Relaxed structures from a DFT study of these cases:
- MoF6 adsorbed on a full inhibitor layer of aniline (bound by aniline → C6H6N* + ½ H2; 4.5 per nm²) on bare TiN(100)
- the reaction MoF6 → MoF5* + F* at a full inhibitor layer of aniline (bound by aniline → C6H6N* + ½ H2; 4.5 per nm²) on bare TiN(100)
- the reaction MoF6 → MoF6* (between the inhibitors) at a full inhibitor layer of aniline (bound by aniline → C6H6N* + ½ H2; 4.5 per nm²) on bare TiN(100)
- the reaction [C6H5N]H* + MoF6 → [C6H5N]MoF5* + HF at a full inhibitor layer of aniline (bound by aniline → C6H6N* + ½ H2; 4.5 per nm²) on bare TiN(100)
- MoF6 adsorbed on a full inhibitor layer of aniline (bound by aniline → C6H6N* + ½ H2; 4.5 per nm²), less one molecule per cell, on bare TiN(100)
- the reaction MoF6 → MoF5* + F* at a full inhibitor layer of aniline (bound by aniline → C6H6N* + ½ H2; 4.5 per nm²), less one molecule per cell, on bare TiN(100)
- the reaction MoF6 → MoF6* (between the inhibitors) at a full inhibitor layer of aniline (bound by aniline → C6H6N* + ½ H2; 4.5 per nm²), less one molecule per cell, on bare TiN(100)
- the reaction [C6H5N]H* + MoF6 → [C6H5N]MoF5* + HF at a full inhibitor layer of aniline (bound by aniline → C6H6N* + ½ H2; 4.5 per nm²), less one molecule per cell, on bare TiN(100)

They can include metastable forms and reference structures, such as a clean host or a free molecule. Learned potentials proposed many of the starting structures, and made any amorphous part.

A slab (C42F6H42MoN87Ti80), relaxed in r2SCAN+rVV10 with the first 80 atoms held:
258
Lattice="13.3585 0 0 0 13.3585 0 0 0 27.5" pbc="T T F"
N 0 0 6
N 6.679 0 6
Ti 4.676 0.668 6
Ti 11.355 0.668 6
N 2.672 1.336 6
N 9.351 1.336 6
Ti 0.668 2.004 6
Ti 7.347 2.004 6
N 5.343 2.672 6
N 12.023 2.672 6
Ti 3.34 3.34 6
Ti 10.019 3.34 6
N 1.336 4.008 6
N 8.015 4.008 6
Ti 6.011 4.676 6
Ti 12.691 4.676 6
N 4.008 5.343 6
N 10.687 5.343 6
Ti 2.004 6.011 6
Ti 8.683 6.011 6
N 0 6.679 6
N 6.679 6.679 6
Ti 4.676 7.347 6
Ti 11.355 7.347 6
N 2.672 8.015 6
N 9.351 8.015 6
Ti 0.668 8.683 6
Ti 7.347 8.683 6
N 5.343 9.351 6
N 12.023 9.351 6
Ti 3.34 10.019 6
Ti 10.019 10.019 6
N 1.336 10.687 6
N 8.015 10.687 6
Ti 6.011 11.355 6
Ti 12.691 11.355 6
N 4.008 12.023 6
N 10.687 12.023 6
Ti 2.004 12.691 6
Ti 8.683 12.691 6
Ti 0 0 8.112
Ti 6.679 0 8.112
N 4.676 0.668 8.112
N 11.355 0.668 8.112
Ti 2.672 1.336 8.112
Ti 9.351 1.336 8.112
N 0.668 2.004 8.112
N 7.347 2.004 8.112
Ti 5.343 2.672 8.112
Ti 12.023 2.672 8.112
N 3.34 3.34 8.112
N 10.019 3.34 8.112
Ti 1.336 4.008 8.112
Ti 8.015 4.008 8.112
N 6.011 4.676 8.112
N 12.691 4.676 8.112
Ti 4.008 5.343 8.112
Ti 10.687 5.343 8.112
N 2.004 6.011 8.112
N 8.683 6.011 8.112
Ti 0 6.679 8.112
Ti 6.679 6.679 8.112
N 4.676 7.347 8.112
N 11.355 7.347 8.112
Ti 2.672 8.015 8.112
Ti 9.351 8.015 8.112
N 0.668 8.683 8.112
N 7.347 8.683 8.112
Ti 5.343 9.351 8.112
Ti 12.023 9.351 8.112
N 3.34 10.019 8.112
N 10.019 10.019 8.112
Ti 1.336 10.687 8.112
Ti 8.015 10.687 8.112
N 6.011 11.355 8.112
N 12.691 11.355 8.112
Ti 4.008 12.023 8.112
Ti 10.687 12.023 8.112
N 2.004 12.691 8.112
N 8.683 12.691 8.112
Ti 4.705 0.658 10.221
N 2.678 1.331 10.24
Ti 0.665 2.034 10.218
Ti 7.359 1.999 10.237
Ti 10.001 3.341 10.222
Ti 3.319 3.355 10.22
Ti 6.05 4.677 10.227
Ti 12.729 4.687 10.217
N 4.009 5.342 10.242
Ti 1.965 5.996 10.219
Ti 8.634 6.005 10.22
Ti 4.718 7.321 10.217
Ti 11.385 7.365 10.216
N 2.675 8.006 10.24
Ti 0.65 8.69 10.224
Ti 7.35 8.68 10.224
N 5.337 9.359 10.239
Ti 3.309 10.03 10.224
Ti 10.008 10.046 10.228
Ti 12.71 11.327 10.228
Ti 6.052 11.372 10.215
N 4.012 12.022 10.243
Ti 1.98 12.674 10.209
Ti 8.657 12.693 10.235
N 0.002 13.357 10.25
N 6.679 0.005 10.253
Ti 11.345 0.648 10.308
N 9.351 1.335 10.255
N 5.342 2.676 10.255
N 12.018 2.684 10.256
N 1.341 4.007 10.252
N 8.019 4.003 10.256
N 10.684 5.352 10.254
N -0.001 6.687 10.257
N 6.68 6.681 10.25
N 9.356 8.012 10.258
N 12.014 9.353 10.268
N 1.337 10.68 10.251
N 8.017 10.684 10.252
N 10.685 12.022 10.257
Ti 2.689 1.351 12.226
Ti 4.008 5.336 12.244
Ti 10.677 5.364 12.223
Ti 2.681 8.015 12.21
Ti 5.344 9.348 12.219
Ti 4.003 12.026 12.23
N 11.383 0.686 12.259
N 0.679 2.004 12.296
N 7.325 2.004 12.29
Ti 5.343 2.657 12.263
N 3.362 3.328 12.34
N 10.026 3.368 12.316
N 6.002 4.67 12.311
N 12.681 4.692 12.322
N 2.028 6.01 12.32
N 11.332 7.342 12.315
N 4.669 7.36 12.313
Ti 9.332 8.013 12.26
N 0.687 8.666 12.295
N 7.344 8.672 12.289
N 10.002 10.004 12.296
N 12.701 11.345 12.281
N 5.988 11.357 12.323
N 2.016 12.706 12.31
N 8.669 12.687 12.286
N 4.661 0.663 12.355
Ti 9.371 1.324 12.39
Ti 12.044 2.715 12.357
N 8.687 6.027 12.352
N 3.345 10.017 12.364
Ti 10.676 12.049 12.437
Ti 0.023 13.335 12.351
Ti 1.375 3.994 12.543
Ti 8.006 4.014 12.532
Ti 0.001 6.678 12.519
Ti 12.021 9.349 12.491
Ti 1.382 10.664 12.549
Ti 8.004 10.667 12.531
Ti 6.636 0.001 12.562
Ti 6.64 6.697 12.559
Mo 11.249 0.55 14.304
H 1.824 1.307 14.311
H 3.826 6.601 14.284
F 12.006 9.402 14.293
F 9.349 1.285 14.424
F 11.929 2.493 14.353
H 5.405 3.621 14.362
H 9.925 8.816 14.399
N 7.822 10.465 14.449
F 10.633 11.976 14.433
F 13.187 13.252 14.359
N 6.786 0.029 14.485
N 8.075 3.838 14.477
N 1.359 3.939 14.482
N 6.518 6.654 14.503
N 0.042 6.897 14.479
N 1.232 10.7 14.482
H 7.712 0.428 14.645
H 11.934 4.686 14.598
H 0.468 7.794 14.706
H 0.36 11.194 14.666
H 9.026 3.902 14.833
H 1.126 4.869 14.823
H 3.481 9.284 14.824
H 7.167 11.143 14.829
H 7.448 6.734 14.915
H 4.26 12.663 15.023
C 4.219 6.269 15.238
C 9.226 8.642 15.212
C 1.771 1.698 15.321
C 5.859 3.189 15.252
C 8.152 9.531 15.395
C 1.47 3.052 15.527
C 7.244 3.347 15.455
C 12.022 5.208 15.541
C 5.604 6.325 15.479
C 12.799 6.378 15.602
C 2.928 9.482 15.736
C 1.74 10.231 15.67
C 6.289 12.962 15.694
C 4.951 12.573 15.86
H 2.264 6.023 16.048
H 3.969 2.639 16.082
H 10.435 7.1 16.064
H 2.031 13.111 16.144
F 11.227 0.568 16.213
C 9.582 7.746 16.213
C 5.032 2.719 16.26
C 3.324 5.971 16.255
C 1.858 0.798 16.366
H 10.956 3.702 16.612
C 7.433 9.46 16.605
C 7.752 3.003 16.722
C 11.479 4.649 16.687
H 6.585 10.12 16.75
H 8.194 13.164 16.679
C 6.035 6.022 16.785
H 0.14 11.078 16.841
C 7.152 12.886 16.807
H 8.818 3.099 16.9
C 1.271 3.461 16.861
C 12.984 6.981 16.863
H 0.221 7.886 16.932
C 1.063 10.506 16.878
H 7.097 6.02 16.988
H 4.345 8.476 16.979
C 3.419 9.038 16.954
H 1.002 4.49 17.062
C 4.493 12.153 17.099
H 3.459 11.862 17.219
C 8.894 7.721 17.418
C 5.552 2.399 17.507
C 3.767 5.685 17.536
C 7.813 8.584 17.602
C 1.686 1.224 17.675
C 6.917 2.55 17.728
C 5.138 5.708 17.787
C 1.39 2.565 17.908
C 11.658 5.26 17.925
C 12.411 6.431 17.998
C 6.684 12.466 18.036
C 2.741 9.311 18.137
C 1.56 10.05 18.087
H 9.198 7.037 18.201
C 5.35 12.1 18.194
H 4.898 2.033 18.288
H 3.062 5.452 18.323
H 1.756 0.519 18.494
H 7.251 8.562 18.529
H 7.342 2.292 18.691
H 11.238 4.818 18.82
H 5.514 5.466 18.774
H 1.228 2.916 18.921
H 7.368 12.412 18.875
H 12.562 6.92 18.954
H 1.017 10.271 18.999
H 3.129 8.954 19.083
H 4.978 11.763 19.154

A slab (C42F6H42MoN87Ti80, net moment 1.2 μB), relaxed in r2SCAN+rVV10 with the first 80 atoms held:
258
Lattice="13.3585 0 0 0 13.3585 0 0 0 27.5" pbc="T T F"
N 0 0 6
N 6.679 0 6
Ti 4.676 0.668 6
Ti 11.355 0.668 6
N 2.672 1.336 6
N 9.351 1.336 6
Ti 0.668 2.004 6
Ti 7.347 2.004 6
N 5.343 2.672 6
N 12.023 2.672 6
Ti 3.34 3.34 6
Ti 10.019 3.34 6
N 1.336 4.008 6
N 8.015 4.008 6
Ti 6.011 4.676 6
Ti 12.691 4.676 6
N 4.008 5.343 6
N 10.687 5.343 6
Ti 2.004 6.011 6
Ti 8.683 6.011 6
N 0 6.679 6
N 6.679 6.679 6
Ti 4.676 7.347 6
Ti 11.355 7.347 6
N 2.672 8.015 6
N 9.351 8.015 6
Ti 0.668 8.683 6
Ti 7.347 8.683 6
N 5.343 9.351 6
N 12.023 9.351 6
Ti 3.34 10.019 6
Ti 10.019 10.019 6
N 1.336 10.687 6
N 8.015 10.687 6
Ti 6.011 11.355 6
Ti 12.691 11.355 6
N 4.008 12.023 6
N 10.687 12.023 6
Ti 2.004 12.691 6
Ti 8.683 12.691 6
Ti 0 0 8.112
Ti 6.679 0 8.112
N 4.676 0.668 8.112
N 11.355 0.668 8.112
Ti 2.672 1.336 8.112
Ti 9.351 1.336 8.112
N 0.668 2.004 8.112
N 7.347 2.004 8.112
Ti 5.343 2.672 8.112
Ti 12.023 2.672 8.112
N 3.34 3.34 8.112
N 10.019 3.34 8.112
Ti 1.336 4.008 8.112
Ti 8.015 4.008 8.112
N 6.011 4.676 8.112
N 12.691 4.676 8.112
Ti 4.008 5.343 8.112
Ti 10.687 5.343 8.112
N 2.004 6.011 8.112
N 8.683 6.011 8.112
Ti 0 6.679 8.112
Ti 6.679 6.679 8.112
N 4.676 7.347 8.112
N 11.355 7.347 8.112
Ti 2.672 8.015 8.112
Ti 9.351 8.015 8.112
N 0.668 8.683 8.112
N 7.347 8.683 8.112
Ti 5.343 9.351 8.112
Ti 12.023 9.351 8.112
N 3.34 10.019 8.112
N 10.019 10.019 8.112
Ti 1.336 10.687 8.112
Ti 8.015 10.687 8.112
N 6.011 11.355 8.112
N 12.691 11.355 8.112
Ti 4.008 12.023 8.112
Ti 10.687 12.023 8.112
N 2.004 12.691 8.112
N 8.683 12.691 8.112
N 13.357 -0.001 10.249
Ti 4.706 0.657 10.22
N 2.679 1.332 10.239
Ti 0.666 2.032 10.219
Ti 7.355 2 10.228
Ti 9.999 3.344 10.224
Ti 3.321 3.354 10.224
Ti 6.049 4.68 10.227
Ti 12.726 4.681 10.224
N 4.009 5.341 10.243
Ti 1.966 5.997 10.219
Ti 8.636 6.01 10.222
N 6.68 6.682 10.25
Ti 4.716 7.321 10.218
Ti 11.385 7.364 10.217
N 2.676 8.007 10.239
Ti 0.651 8.686 10.221
Ti 7.35 8.68 10.223
N 5.338 9.359 10.239
Ti 3.309 10.031 10.222
Ti 10.007 10.038 10.224
N 1.338 10.68 10.249
Ti 12.714 11.324 10.223
Ti 6.049 11.372 10.211
N 4.011 12.023 10.24
Ti 1.978 12.679 10.213
Ti 8.654 12.693 10.229
N 6.679 0.005 10.252
Ti 11.355 0.658 10.318
N 9.352 1.335 10.251
N 5.341 2.677 10.251
N 12.017 2.681 10.256
N 1.341 4.007 10.252
N 8.018 4.006 10.254
N 10.684 5.353 10.254
N -0.001 6.684 10.255
N 9.357 8.011 10.253
N 12.015 9.351 10.266
N 8.017 10.684 10.251
N 10.686 12.021 10.256
Ti 2.689 1.359 12.229
Ti 4.006 5.333 12.247
Ti 10.674 5.358 12.226
Ti 2.678 8.019 12.209
Ti 5.348 9.35 12.219
Ti 3.997 12.029 12.229
N 11.355 0.663 12.338
Ti 9.301 1.369 12.331
N 0.678 2.001 12.297
N 7.33 2.005 12.298
Ti 5.358 2.651 12.262
Ti 12.049 2.715 12.345
N 3.364 3.329 12.34
N 10.023 3.367 12.316
N 6.001 4.675 12.31
N 12.685 4.699 12.332
N 2.03 6.01 12.318
N 11.333 7.34 12.312
N 4.669 7.363 12.312
Ti 9.336 8.027 12.265
N 0.689 8.666 12.295
N 7.341 8.672 12.29
N 10.006 10.012 12.299
N 12.702 11.346 12.282
N 5.986 11.357 12.325
N 2.025 12.704 12.317
N 8.68 12.688 12.291
Ti 0.054 13.328 12.328
N 4.663 0.665 12.351
N 8.687 6.03 12.353
N 3.346 10.015 12.359
Ti 10.658 11.973 12.362
Ti 1.369 3.991 12.544
Ti 8.007 4.029 12.533
Ti 13.357 6.669 12.519
Ti 12.041 9.346 12.493
Ti 1.376 10.666 12.548
Ti 7.995 10.676 12.53
Ti 6.643 6.698 12.562
Ti 6.644 13.346 12.56
H 1.864 1.302 14.306
H 3.827 6.597 14.271
F 12.008 9.402 14.294
Mo 11.325 0.611 14.441
F 9.396 1.302 14.379
F 11.96 2.557 14.37
H 5.412 3.614 14.356
H 9.935 8.817 14.377
N 7.831 10.461 14.448
F 10.687 12.029 14.378
F 13.24 13.256 14.354
N 6.813 0.029 14.483
N 8.079 3.843 14.476
N 1.358 3.928 14.482
N 6.515 6.647 14.504
N 0.05 6.901 14.477
N 1.242 10.702 14.481
H 7.737 0.432 14.642
H 11.931 4.704 14.606
H 0.483 7.795 14.699
H 0.387 11.225 14.669
H 9.032 3.906 14.83
H 1.106 4.853 14.824
H 3.467 9.247 14.812
H 7.181 11.136 14.841
H 7.444 6.726 14.92
H 4.29 12.653 15.015
C 5.868 3.173 15.242
C 4.214 6.249 15.222
C 9.226 8.621 15.178
C 1.8 1.692 15.317
C 7.252 3.336 15.448
C 8.157 9.511 15.378
C 1.477 3.04 15.524
C 12.029 5.223 15.549
C 5.597 6.304 15.472
C 12.811 6.389 15.606
C 2.921 9.456 15.728
C 1.746 10.226 15.666
C 6.319 12.948 15.689
C 4.982 12.554 15.851
H 2.254 5.999 16.02
H 10.433 7.062 16.004
H 3.979 2.61 16.065
H 2.087 13.106 16.135
C 5.042 2.693 16.244
C 3.313 5.943 16.232
C 9.581 7.706 16.164
F 11.268 0.641 16.347
C 1.895 0.789 16.359
H 10.959 3.723 16.627
C 7.436 9.421 16.585
C 7.761 2.981 16.711
C 11.489 4.667 16.698
H 6.592 10.082 16.743
H 8.223 13.147 16.677
C 6.021 5.985 16.776
H 0.169 11.103 16.846
C 7.182 12.864 16.801
H 8.827 3.078 16.891
C 1.265 3.442 16.858
C 13.004 6.994 16.863
H 0.245 7.897 16.929
C 3.413 9.006 16.944
C 1.082 10.515 16.878
H 7.082 5.978 16.984
H 4.33 8.429 16.965
H 0.98 4.467 17.061
C 4.524 12.121 17.086
H 3.49 11.828 17.203
C 8.89 7.659 17.366
C 5.562 2.363 17.489
C 3.749 5.646 17.512
C 7.812 8.524 17.565
C 1.709 1.209 17.668
C 6.927 2.516 17.712
C 5.118 5.663 17.77
C 1.39 2.544 17.904
C 11.675 5.279 17.933
C 12.432 6.448 18.001
C 6.714 12.432 18.027
H 9.19 6.959 18.135
C 2.746 9.293 18.13
C 1.577 10.051 18.085
C 5.38 12.062 18.181
H 4.909 1.987 18.267
H 3.039 5.408 18.293
H 1.786 0.503 18.486
H 7.249 8.486 18.491
H 7.352 2.25 18.673
H 11.255 4.842 18.831
H 5.488 5.41 18.757
H 1.217 2.89 18.917
H 7.398 12.373 18.866
H 12.588 6.939 18.955
H 1.043 10.283 19
H 3.134 8.931 19.074
H 5.008 11.719 19.138

A slab (C42F5H41MoN87Ti80), relaxed in r2SCAN+rVV10 with the first 80 atoms held:
256
Lattice="13.3585 0 0 0 13.3585 0 0 0 27.5" pbc="T T F"
N 0 0 6
N 6.679 0 6
Ti 4.676 0.668 6
Ti 11.355 0.668 6
N 2.672 1.336 6
N 9.351 1.336 6
Ti 0.668 2.004 6
Ti 7.347 2.004 6
N 5.343 2.672 6
N 12.023 2.672 6
Ti 3.34 3.34 6
Ti 10.019 3.34 6
N 1.336 4.008 6
N 8.015 4.008 6
Ti 6.011 4.676 6
Ti 12.691 4.676 6
N 4.008 5.343 6
N 10.687 5.343 6
Ti 2.004 6.011 6
Ti 8.683 6.011 6
N 0 6.679 6
N 6.679 6.679 6
Ti 4.676 7.347 6
Ti 11.355 7.347 6
N 2.672 8.015 6
N 9.351 8.015 6
Ti 0.668 8.683 6
Ti 7.347 8.683 6
N 5.343 9.351 6
N 12.023 9.351 6
Ti 3.34 10.019 6
Ti 10.019 10.019 6
N 1.336 10.687 6
N 8.015 10.687 6
Ti 6.011 11.355 6
Ti 12.691 11.355 6
N 4.008 12.023 6
N 10.687 12.023 6
Ti 2.004 12.691 6
Ti 8.683 12.691 6
Ti 0 0 8.112
Ti 6.679 0 8.112
N 4.676 0.668 8.112
N 11.355 0.668 8.112
Ti 2.672 1.336 8.112
Ti 9.351 1.336 8.112
N 0.668 2.004 8.112
N 7.347 2.004 8.112
Ti 5.343 2.672 8.112
Ti 12.023 2.672 8.112
N 3.34 3.34 8.112
N 10.019 3.34 8.112
Ti 1.336 4.008 8.112
Ti 8.015 4.008 8.112
N 6.011 4.676 8.112
N 12.691 4.676 8.112
Ti 4.008 5.343 8.112
Ti 10.687 5.343 8.112
N 2.004 6.011 8.112
N 8.683 6.011 8.112
Ti 0 6.679 8.112
Ti 6.679 6.679 8.112
N 4.676 7.347 8.112
N 11.355 7.347 8.112
Ti 2.672 8.015 8.112
Ti 9.351 8.015 8.112
N 0.668 8.683 8.112
N 7.347 8.683 8.112
Ti 5.343 9.351 8.112
Ti 12.023 9.351 8.112
N 3.34 10.019 8.112
N 10.019 10.019 8.112
Ti 1.336 10.687 8.112
Ti 8.015 10.687 8.112
N 6.011 11.355 8.112
N 12.691 11.355 8.112
Ti 4.008 12.023 8.112
Ti 10.687 12.023 8.112
N 2.004 12.691 8.112
N 8.683 12.691 8.112
N 0 0.004 10.236
N 6.675 0.003 10.249
Ti 4.688 0.665 10.227
Ti 11.348 0.651 10.233
N 2.677 1.335 10.25
N 9.348 1.333 10.239
Ti 0.684 2.029 10.229
Ti 7.335 1.997 10.233
N 12.018 2.677 10.247
Ti 3.336 3.354 10.228
Ti 9.994 3.361 10.235
Ti 6.042 4.679 10.235
Ti 12.713 4.689 10.234
N 10.681 5.346 10.249
Ti 1.972 6.004 10.235
Ti 8.643 5.998 10.227
Ti 4.702 7.322 10.225
Ti 11.38 7.326 10.223
N 2.682 8.008 10.233
N 9.357 8.013 10.246
Ti 0.677 8.677 10.224
Ti 7.345 8.691 10.218
N 12.017 9.348 10.241
N 5.335 9.358 10.241
Ti 3.307 10.032 10.229
Ti 9.996 10.051 10.223
Ti 12.725 11.338 10.221
Ti 6.044 11.371 10.223
N 4.014 12.021 10.241
N 10.691 12.021 10.242
Ti 1.998 12.68 10.222
Ti 8.651 12.678 10.225
N 5.34 2.677 10.264
N 1.339 4.009 10.256
N 8.013 3.998 10.261
N 4.009 5.345 10.257
N 0 6.683 10.256
N 6.681 6.687 10.253
N 1.338 10.682 10.255
N 8.014 10.685 10.257
Ti 9.352 1.342 12.225
Ti 12.027 2.659 12.234
Ti 2.651 8.014 12.235
Ti 9.353 8.037 12.228
Ti 12.036 9.345 12.23
Ti 5.356 9.351 12.224
Ti 4.002 12.02 12.249
Ti 13.353 13.353 12.22
N 4.678 0.66 12.301
Ti 2.647 1.329 12.33
N 0.644 1.989 12.338
N 7.354 1.978 12.3
Ti 5.322 2.656 12.339
N 3.347 3.334 12.274
N 6.015 4.685 12.286
Ti 10.677 5.354 12.266
N 2.002 6.039 12.32
N 8.699 6.011 12.318
N 11.33 7.351 12.321
N 0.673 8.683 12.304
N 7.352 8.708 12.301
N 3.348 10.021 12.337
N 10.045 10.011 12.318
N 5.997 11.341 12.334
Ti 10.705 12.002 12.282
N 1.999 12.693 12.34
N 8.676 12.704 12.303
N 11.356 0.672 12.387
N 10.018 3.337 12.378
Ti 1.344 4.027 12.416
N 12.689 4.668 12.352
Ti 4.03 5.375 12.355
N 4.68 7.36 12.352
N 12.692 11.354 12.353
Ti 8.014 3.977 12.51
Ti 6.7 6.708 12.513
Ti 13.332 6.674 12.528
Ti 1.346 10.677 12.536
Ti 8.035 10.693 12.506
Ti 6.656 13.355 12.552
H 9.885 12.675 14.135
F 2.72 1.524 14.277
F 3.97 5.12 14.255
H 3.082 8.565 14.252
H 3.985 12.976 14.335
F 4.937 2.797 14.44
N 7.662 3.858 14.456
N 1.616 3.964 14.532
H 11.408 4.868 14.454
N 6.953 6.765 14.462
N 13.17 6.886 14.47
H 5.346 8.922 14.506
N 1.301 10.574 14.526
N 8.298 10.576 14.487
N 6.643 13.299 14.493
H 6.794 4.362 14.625
H 9.671 2.084 14.732
H 7.643 6.067 14.734
H 0.51 7.528 14.841
H 7.554 0.176 14.881
H 0.15 1.776 14.928
H 0.693 11.276 14.942
C 10.252 11.955 14.866
H 7.656 9.962 14.987
C 11.257 5.602 15.248
C 2.553 8.591 15.201
Mo 3.197 3.333 15.254
C 9.355 10.929 15.263
C 4.419 12.728 15.298
H 11.986 13.127 15.303
C 12.187 6.651 15.393
C 7.929 3.077 15.548
C 5.807 8.667 15.458
C 1.735 9.701 15.491
C 5.794 12.93 15.507
C 9.003 2.167 15.591
C 6.606 7.518 15.552
C 11.358 12.304 15.637
C 0.058 2.495 15.736
C 0.788 3.695 15.651
H 3.527 6.811 15.886
H 9.677 4.478 16.14
C 10.332 5.329 16.247
C 2.897 7.649 16.161
H 2.5 12.392 16.154
C 3.561 12.473 16.355
H 4.874 10.307 16.45
C 9.622 10.304 16.505
F 3.146 2.084 16.628
F 3.819 4.523 16.593
H 1.305 5.53 16.631
C 12.101 7.436 16.561
C 5.511 9.442 16.566
C 7.149 3.223 16.717
H 6.298 3.898 16.696
C 0.74 4.61 16.711
H 12.799 8.256 16.684
H 10.107 0.762 16.768
C 9.294 1.474 16.761
C 7.063 7.161 16.838
C 1.375 9.863 16.847
C 11.606 11.667 16.839
C 6.271 12.786 16.824
H 12.117 1.302 16.944
C 12.663 2.232 16.864
H 7.656 6.26 16.939
H 8.95 9.524 16.852
H 7.331 12.911 17.006
H 0.789 10.73 17.123
C 10.713 10.675 17.265
C 10.286 6.093 17.405
C 11.175 7.154 17.547
C 2.475 7.804 17.475
H 12.44 11.961 17.463
C 4.042 12.377 17.653
C 13.338 4.331 17.836
C 1.743 8.941 17.811
C 5.997 9.091 17.818
C 8.549 1.67 17.916
C 7.464 2.545 17.878
C 12.615 3.149 17.913
C 6.763 7.933 17.945
C 5.408 12.533 17.874
H 9.581 5.851 18.191
H 2.757 7.075 18.225
H 10.882 10.182 18.216
H 11.153 7.762 18.445
H 3.365 12.193 18.478
H 13.302 5.049 18.646
H 5.76 9.7 18.681
H 8.79 1.125 18.82
H 6.847 2.688 18.757
H 12.011 2.935 18.786
H 1.443 9.108 18.84
H 7.13 7.627 18.919
H 5.809 12.456 18.879
